Relaxed structures: Pnma PtSi(100) on P63/mmc AuSn(10-11)

4 cells of PtSi(100) on 3 of AuSn(10-11), with [010] along [2-1-1-3]; the film is strained by +4.9% and −2.5% in the plane and −1.1% along its normal. The learned potential PET-MAD placed the film on the substrate, for up to three pairs of terminations. DFT then relaxed up to 6 Å on each side of the interface, with the rest of the substrate held and the rest of the film rigid, and the same atoms of each slab alone.

The interface (24 Au, 40 Pt, 40 Si and 24 Sn atoms), relaxed in r2SCAN+rVV10:
128
Lattice="2.1671 6.7296 0 -10.8357 6.7296 0 0 0 38.4" pbc="T T F"
Au -8.671 5.425 6.548
Au -4.337 5.425 6.548
Au -0.002 5.425 6.548
Sn -8.669 7.922 7.341
Sn -4.335 7.922 7.341
Sn 0 7.922 7.341
Au -4.334 2.871 7.656
Au 0 2.871 7.656
Au -6.501 9.601 7.656
Sn -6.503 4.655 7.992
Sn -2.168 4.655 7.992
Sn -8.67 11.385 7.992
Au -0.004 0.54 9.244
Au -6.505 7.27 9.244
Au -2.171 7.27 9.244
Sn -4.333 3.048 10.572
Sn 0.001 3.048 10.572
Sn -6.501 9.777 10.572
Au -6.501 4.888 10.79
Au -2.167 4.888 10.79
Au -8.668 11.618 10.79
Sn -8.67 6.747 11.022
Sn -4.335 6.747 11.022
Sn -0.001 6.747 11.022
Au -2.167 2.542 12.345
Au -8.669 9.272 12.345
Au -4.334 9.272 12.345
Sn -2.204 5.129 13.602
Sn -8.688 11.834 13.643
Sn -6.525 5.109 13.651
Au -8.628 6.879 13.916
Au 0.003 6.903 13.866
Au -4.357 6.979 13.998
Sn -6.53 8.939 14.029
Sn 0.076 1.991 14.184
Sn -2.13 8.764 14.154
Au 0.022 4.502 15.422
Au -4.338 4.568 15.441
Au -6.717 11.316 15.572
Au -6.243 7.88 16.514
Sn 0.124 7.214 16.628
Sn -4.393 10.175 16.63
Au 0.236 2.07 17.041
Sn -2.107 4.17 17.114
Sn -3.722 6.857 17.182
Sn -8.752 6.793 17.273
Au -1.947 8.928 17.381
Sn -8.346 10.404 17.642
Si 0.068 5.92 18.933
Si -6.079 7.564 18.911
Si -4.947 10.909 19.017
Si -1.085 2.481 19.064
Pt -1.83 4.664 19.805
Pt -7.91 6.271 19.818
Pt -6.826 9.633 19.843
Pt -4.898 3.482 19.905
Pt -3.89 6.849 19.9
Pt -0.803 7.965 19.893
Pt -9.703 8.576 19.911
Pt -8.657 11.936 19.907
Si -0.735 0.563 20.842
Si 0.358 3.936 20.833
Si -5.66 5.559 20.791
Si -4.556 8.956 20.797
Si -3.162 3.124 21.555
Si -2.094 6.488 21.552
Si -8.042 8.156 21.607
Si -6.97 11.518 21.62
Pt -1.276 4.392 22.608
Pt -7.231 6.065 22.611
Pt -6.131 9.434 22.626
Pt 0.491 2.013 22.674
Pt -5.438 3.729 22.693
Pt 1.593 5.384 22.683
Pt -4.339 7.094 22.685
Pt -0.174 7.764 22.658
Si -3.556 5.005 23.61
Si -9.526 6.682 23.629
Si -2.465 8.374 23.608
Si -8.441 10.032 23.618
Si -1.139 2.484 24.386
Si -0.055 5.849 24.386
Si -6.015 7.531 24.386
Si -4.932 10.896 24.386
Pt -4.821 3.566 25.423
Pt -1.945 4.576 25.369
Pt -7.904 6.258 25.369
Pt -3.738 6.931 25.423
Pt -0.861 7.941 25.369
Pt -9.697 8.613 25.423
Pt -6.821 9.623 25.369
Pt -8.614 11.978 25.423
Si -0.75 0.607 26.401
Si 0.334 3.972 26.401
Si -5.626 5.654 26.401
Si -4.543 9.019 26.401
Si -3.243 3.116 27.216
Si -2.16 6.481 27.216
Si -8.119 8.163 27.216
Si -7.036 11.528 27.216
Pt -1.358 4.373 28.088
Pt -7.317 6.056 28.088
Pt -0.274 7.738 28.088
Pt -6.234 9.421 28.088
Pt 0.463 2.052 28.172
Pt -5.496 3.735 28.172
Pt 1.547 5.417 28.172
Pt -4.413 7.099 28.172
Si -3.586 5.029 29.299
Si -9.546 6.711 29.299
Si -2.503 8.393 29.299
Si -8.463 10.076 29.299
Si -1.083 2.554 30.02
Si 0.001 5.919 30.02
Si -5.959 7.601 30.02
Si -4.875 10.966 30.02
Pt -1.778 4.634 30.887
Pt -7.738 6.317 30.887
Pt -0.694 7.999 30.887
Pt -6.654 9.681 30.887
Pt -4.85 3.587 30.993
Pt -3.766 6.952 30.993
Pt -9.726 8.635 30.993
Pt -8.642 11.999 30.993
Si -0.732 0.626 31.847
Si 0.351 3.991 31.847
Si -5.608 5.673 31.847
Si -4.525 9.038 31.847

The strained slab of Pnma PtSi(100) alone (40 Pt and 40 Si atoms), relaxed in r2SCAN+rVV10:
80
Lattice="2.1671 6.7296 0 -10.8357 6.7296 0 0 0 26.88" pbc="T T F"
Si 0.02 5.776 6.942
Si -5.964 7.459 6.958
Si -1.295 2.473 7.075
Si -5.085 10.893 7.068
Pt -1.882 4.639 7.891
Pt -7.87 6.321 7.886
Pt -0.911 7.777 7.867
Pt -6.851 9.472 7.875
Pt -5.09 3.489 8.031
Pt -3.905 6.849 8.012
Pt -9.979 8.534 8.013
Pt -8.759 11.896 8.027
Si 0.281 3.898 8.874
Si -5.692 5.584 8.87
Si 1.302 7.22 8.858
Si -4.647 8.901 8.861
Si -3.159 3.085 9.438
Si -6.918 11.495 9.493
Si -2.104 6.468 9.643
Si -8.095 8.158 9.614
Pt -1.266 4.374 10.718
Pt -7.229 6.071 10.714
Pt -0.167 7.808 10.706
Pt -6.125 9.472 10.711
Pt 0.555 2.093 10.81
Pt -5.414 3.775 10.813
Pt 1.609 5.454 10.806
Pt -4.339 7.134 10.806
Si -3.535 5.01 11.653
Si -9.503 6.696 11.655
Si -2.449 8.4 11.655
Si -8.403 10.082 11.655
Si -1.165 2.477 12.473
Si -0.081 5.842 12.473
Si -6.041 7.524 12.473
Si -4.957 10.889 12.473
Pt -4.847 3.559 13.51
Pt -1.971 4.569 13.456
Pt -7.93 6.252 13.456
Pt -3.764 6.924 13.51
Pt -0.887 7.934 13.456
Pt -9.723 8.607 13.51
Pt -6.847 9.617 13.456
Pt -8.64 11.971 13.51
Si -0.776 0.6 14.488
Si 0.308 3.965 14.488
Si -5.652 5.647 14.488
Si -4.568 9.012 14.488
Si -3.269 3.109 15.304
Si -2.186 6.474 15.304
Si -8.145 8.156 15.304
Si -7.062 11.521 15.304
Pt -1.384 4.367 16.176
Pt -7.343 6.049 16.176
Pt -0.3 7.731 16.176
Pt -6.26 9.414 16.176
Pt 0.437 2.045 16.259
Pt -5.522 3.728 16.259
Pt 1.521 5.41 16.259
Pt -4.439 7.093 16.259
Si -3.612 5.022 17.386
Si -9.572 6.704 17.386
Si -2.529 8.387 17.386
Si -8.488 10.069 17.386
Si -1.109 2.547 18.108
Si -0.025 5.912 18.108
Si -5.985 7.594 18.108
Si -4.901 10.959 18.108
Pt -1.804 4.627 18.974
Pt -7.763 6.31 18.974
Pt -0.72 7.992 18.974
Pt -6.68 9.675 18.974
Pt -4.876 3.581 19.081
Pt -3.792 6.945 19.081
Pt -9.752 8.628 19.081
Pt -8.668 11.993 19.081
Si -0.758 0.619 19.935
Si 0.325 3.984 19.935
Si -5.634 5.666 19.935
Si -4.551 9.031 19.935

The interface (24 Au, 40 Pt, 40 Si and 24 Sn atoms), relaxed in r2SCAN+rVV10:
128
Lattice="2.1671 6.7296 0 -10.8357 6.7296 0 0 0 38.4" pbc="T T F"
Sn -8.665 8.024 6.755
Sn -4.331 8.024 6.755
Sn 0.004 8.024 6.755
Au -4.325 3.176 7.062
Au 0.009 3.176 7.062
Sn -6.492 4.809 7.133
Sn -2.158 4.809 7.133
Au -6.492 9.905 7.062
Sn -8.659 11.538 7.133
Au 0.001 0.571 8.48
Au -6.501 7.3 8.48
Au -2.167 7.3 8.48
Sn -4.332 3.061 9.861
Sn 0.003 3.061 9.861
Sn -6.499 9.79 9.861
Au -6.5 4.897 10.044
Au -2.166 4.897 10.044
Au -8.667 11.627 10.044
Sn -8.666 6.765 10.254
Sn -4.332 6.765 10.254
Sn 0.002 6.765 10.254
Au -2.167 2.542 11.628
Au -8.669 9.272 11.628
Au -4.334 9.272 11.628
Sn -6.485 5.117 12.888
Sn -2.174 5.168 12.895
Sn -8.601 11.78 12.928
Au -8.625 6.922 13.101
Au 0.101 6.878 13.195
Au -4.368 6.966 13.273
Sn 0.018 2.057 13.424
Sn -2.111 8.659 13.356
Sn -6.461 8.921 13.513
Au -4.326 4.43 14.654
Au 0.109 4.464 14.702
Au -6.457 11.399 14.768
Sn -8.63 7.878 15.686
Au -3.171 2.113 15.861
Sn -4.887 7.014 16.054
Sn 0.531 6.674 16.228
Sn -2.146 4.706 16.535
Au -0.231 2.461 16.636
Au -6.278 9.404 16.67
Au -7.299 5.839 16.92
Sn -3.468 10.119 16.982
Sn -8.731 10.63 17.424
Au -2.705 7.387 17.57
Au -10.091 6.671 17.683
Si -6.336 7.654 18.582
Si -1.571 2.664 18.665
Si -0.476 6.11 18.698
Si -5.42 11.037 18.831
Pt -2.37 4.757 19.452
Pt 0.636 2.063 19.648
Pt -7.282 9.676 19.631
Pt -5.345 3.673 19.706
Pt -8.223 6.491 19.711
Pt -1.159 8.162 19.707
Pt 1.645 5.336 19.758
Pt -4.287 7.017 19.751
Si -1.145 0.755 20.623
Si -0.208 4.091 20.559
Si -6.051 5.748 20.643
Si -4.979 9.101 20.626
Si -2.493 6.641 21.342
Si -7.382 11.676 21.326
Si -3.582 3.324 21.352
Si -8.508 8.341 21.393
Pt -1.694 4.574 22.392
Pt -7.671 6.24 22.44
Pt -6.565 9.621 22.42
Pt 0.073 2.205 22.465
Pt -5.862 3.9 22.487
Pt 1.182 5.587 22.496
Pt -4.782 7.266 22.505
Pt -0.613 7.945 22.455
Si -3.977 5.174 23.404
Si -9.956 6.863 23.414
Si -2.894 8.539 23.401
Si -8.87 10.221 23.403
Si -1.573 2.656 24.181
Si -0.489 6.021 24.181
Si -6.449 7.703 24.181
Si -5.365 11.068 24.181
Pt -5.255 3.739 25.217
Pt -2.378 4.748 25.163
Pt -8.338 6.431 25.163
Pt -4.171 7.103 25.217
Pt -1.295 8.113 25.163
Pt -10.131 8.786 25.217
Pt -7.254 9.796 25.163
Pt -9.048 12.151 25.217
Si -1.184 0.779 26.196
Si -0.1 4.144 26.196
Si -6.06 5.826 26.196
Si -4.976 9.191 26.196
Si -3.677 3.288 27.011
Si -2.593 6.653 27.011
Si -8.553 8.336 27.011
Si -7.469 11.7 27.011
Pt -1.791 4.546 27.883
Pt -7.751 6.228 27.883
Pt -0.708 7.911 27.883
Pt -6.667 9.593 27.883
Pt 0.03 2.225 27.966
Pt -5.93 3.907 27.966
Pt 1.113 5.589 27.966
Pt -4.846 7.272 27.966
Si -4.02 5.201 29.094
Si -9.98 6.884 29.094
Si -2.937 8.566 29.094
Si -8.896 10.248 29.094
Si -1.516 2.726 29.815
Si -0.433 6.091 29.815
Si -6.393 7.773 29.815
Si -5.309 11.138 29.815
Pt -2.212 4.806 30.682
Pt -8.171 6.489 30.682
Pt -1.128 8.171 30.682
Pt -7.088 9.854 30.682
Pt -5.284 3.76 30.788
Pt -4.2 7.125 30.788
Pt -10.159 8.807 30.788
Pt -9.076 12.172 30.788
Si -1.166 0.798 31.642
Si -0.082 4.163 31.642
Si -6.042 5.846 31.642
Si -4.958 9.21 31.642
